Relaxed surfaces of CuAlZn4S6 (P21)

Miller indices refer to the conventional cell with roughly a = 7.6 Å, b = 6.2 Å, c = 10.0 Å, beta = 100.9°. A slab's termination, or an adsorbate's site, needn't be the most stable one. Unless it was free, the lattice is the bulk crystal's, which may come from another functional.

A (100) slab with CO added as an adsorbate (4 Al, 1 C, 4 Cu, 1 O, 24 S and 16 Zn atoms), relaxed in r2SCAN with the first 24 atoms held:
50
Lattice="6.2153 0 0 0 9.9811 0 0 0 28.1571" pbc="T T F"
S 0.789 7.199 5.803
S 3.878 4.812 6.104
Zn 2.96 6.835 6.342
Zn 5.986 5.343 6.619
S 0.754 0.694 6.927
Al 0.1 8.627 7.438
S 4.005 8.558 7.415
Cu 2.845 0.487 7.601
Zn 3.157 4.231 8.235
S 0.81 4.223 8.299
Zn 0.056 2.012 8.652
S 3.914 2.083 8.766
S 0.793 7.884 9.491
Zn 3.141 7.899 9.523
Zn 0.033 5.711 9.943
S 3.909 5.723 9.906
S 0.883 1.427 10.771
Al 3.148 1.439 10.797
Cu 0.018 9.304 11.153
S 3.936 9.326 11.182
S 0.805 5.014 12.02
Zn 3.138 4.968 11.969
Zn 0.032 2.842 12.401
S 3.906 2.812 12.43
S 0.796 8.61 13.241
Zn 3.139 8.575 13.256
S 3.915 6.403 13.634
Zn 0.032 6.45 13.686
S 0.828 2.084 14.472
Cu 3.124 2.11 14.501
S 3.989 0.008 14.887
Al 0.037 9.978 14.882
S 0.807 5.687 15.745
Zn 3.146 5.704 15.709
Zn 0.032 3.509 16.122
S 3.902 3.53 16.157
S 0.795 9.35 16.919
Zn 3.157 9.4 16.998
Zn 0.064 7.186 17.407
S 3.926 7.192 17.354
S 0.891 2.808 18.202
Al 3.205 2.777 18.2
S 3.891 0.742 18.701
Cu 6.199 0.679 18.722
Zn 2.892 6.056 19.021
Zn 6.077 4.538 19.276
S 0.776 6.562 19.533
S 3.904 4.199 19.838
C 0.663 0.137 20.336
O 1.033 9.866 21.378

A (100) slab with CO added as an adsorbate (4 Al, 1 C, 4 Cu, 1 O, 24 S and 16 Zn atoms), relaxed in r2SCAN with the first 24 atoms held:
50
Lattice="6.2153 0 0 0 9.9811 0 0 0 28.1571" pbc="T T F"
S 0.789 7.199 5.803
S 3.878 4.812 6.104
Zn 2.96 6.835 6.342
Zn 5.986 5.343 6.619
S 0.754 0.694 6.927
Al 0.1 8.627 7.438
S 4.005 8.558 7.415
Cu 2.845 0.487 7.601
Zn 3.157 4.231 8.235
S 0.81 4.223 8.299
Zn 0.056 2.012 8.652
S 3.914 2.083 8.766
S 0.793 7.884 9.491
Zn 3.141 7.899 9.523
Zn 0.033 5.711 9.943
S 3.909 5.723 9.906
S 0.883 1.427 10.771
Al 3.148 1.439 10.797
Cu 0.018 9.304 11.153
S 3.936 9.326 11.182
S 0.805 5.014 12.02
Zn 3.138 4.968 11.969
Zn 0.032 2.842 12.401
S 3.906 2.812 12.43
S 0.799 8.6 13.228
Zn 3.142 8.566 13.255
S 3.91 6.396 13.642
Zn 0.026 6.444 13.689
S 0.829 2.088 14.475
Cu 3.126 2.112 14.504
S 3.994 0.009 14.88
Al 0.044 9.974 14.858
Zn 3.135 5.701 15.728
S 0.799 5.689 15.751
Zn 0.032 3.516 16.132
S 3.901 3.529 16.166
S 0.812 9.332 16.89
Zn 3.175 9.397 16.996
Zn 0.047 7.183 17.413
S 3.913 7.187 17.353
Cu 5.952 0.94 18.054
Al 3.205 2.812 18.222
S 0.897 2.853 18.244
S 3.858 0.749 18.726
Zn 2.996 6.262 19.25
Zn 6.076 4.578 19.305
S 0.757 6.608 19.555
S 3.905 4.228 19.855
C 3.808 7.548 20.84
O 4.099 8.159 21.735

A (100) slab with CO added as an adsorbate (4 Al, 1 C, 4 Cu, 1 O, 24 S and 16 Zn atoms), relaxed in r2SCAN with the first 24 atoms held:
50
Lattice="6.2153 0 0 0 9.9811 0 0 0 28.1571" pbc="T T F"
S 0.789 7.199 5.803
S 3.878 4.812 6.104
Zn 2.96 6.835 6.342
Zn 5.986 5.343 6.619
S 0.754 0.694 6.927
Al 0.1 8.627 7.438
S 4.005 8.558 7.415
Cu 2.845 0.487 7.601
Zn 3.157 4.231 8.235
S 0.81 4.223 8.299
Zn 0.056 2.012 8.652
S 3.914 2.083 8.766
S 0.793 7.884 9.491
Zn 3.141 7.899 9.523
Zn 0.033 5.711 9.943
S 3.909 5.723 9.906
S 0.883 1.427 10.771
Al 3.148 1.439 10.797
Cu 0.018 9.304 11.153
S 3.936 9.326 11.182
S 0.805 5.014 12.02
Zn 3.138 4.968 11.969
Zn 0.032 2.842 12.401
S 3.906 2.812 12.43
S 0.798 8.606 13.228
Zn 3.14 8.575 13.257
S 3.914 6.402 13.635
Zn 0.031 6.451 13.684
S 0.825 2.089 14.478
Cu 3.123 2.109 14.503
S 3.991 0.007 14.891
Al 0.042 9.975 14.865
S 0.803 5.696 15.745
Zn 3.14 5.705 15.709
Zn 0.029 3.531 16.132
S 3.9 3.533 16.163
S 0.805 9.319 16.895
Zn 3.159 9.399 17.007
Zn 0.045 7.157 17.431
S 3.917 7.189 17.358
Cu 5.966 0.951 18.054
Al 3.208 2.784 18.207
S 0.9 2.867 18.221
S 3.873 0.741 18.73
Zn 2.874 6.072 19.027
Zn 6.15 4.482 19.586
S 0.766 6.591 19.553
S 3.87 4.209 19.863
C 0.64 3.589 21.485
O 0.98 3.028 22.396

A (100) slab (4 Al, 4 Cu, 24 S and 16 Zn atoms), relaxed in r2SCAN with the first 24 atoms held:
48
Lattice="6.2153 0 0 0 9.9811 0 0 0 28.1571" pbc="T T F"
S 0.789 7.199 5.803
S 3.878 4.812 6.104
Zn 2.96 6.835 6.342
Zn 5.986 5.343 6.619
S 0.754 0.694 6.927
Al 0.1 8.627 7.438
S 4.005 8.558 7.415
Cu 2.845 0.487 7.601
Zn 3.157 4.231 8.235
S 0.81 4.223 8.299
Zn 0.056 2.012 8.652
S 3.914 2.083 8.766
S 0.793 7.884 9.491
Zn 3.141 7.899 9.523
Zn 0.033 5.711 9.943
S 3.909 5.723 9.906
S 0.883 1.427 10.771
Al 3.148 1.439 10.797
Cu 0.018 9.304 11.153
S 3.936 9.326 11.182
S 0.805 5.014 12.02
Zn 3.138 4.968 11.969
Zn 0.032 2.842 12.401
S 3.906 2.812 12.43
S 0.799 8.605 13.229
Zn 3.14 8.572 13.256
S 3.915 6.401 13.636
Zn 0.032 6.449 13.686
S 0.829 2.089 14.475
Cu 3.127 2.112 14.502
S 3.991 0.008 14.885
Al 0.041 9.977 14.863
S 0.803 5.694 15.749
Zn 3.142 5.705 15.711
Zn 0.032 3.52 16.13
S 3.899 3.533 16.164
S 0.809 9.333 16.894
Zn 3.167 9.404 17.003
Zn 0.051 7.185 17.42
S 3.919 7.192 17.356
Cu 5.956 0.948 18.061
Al 3.209 2.788 18.217
S 0.897 2.858 18.242
S 3.865 0.74 18.73
Zn 2.88 6.072 19.035
Zn 6.063 4.583 19.308
S 0.77 6.603 19.552
S 3.896 4.217 19.853
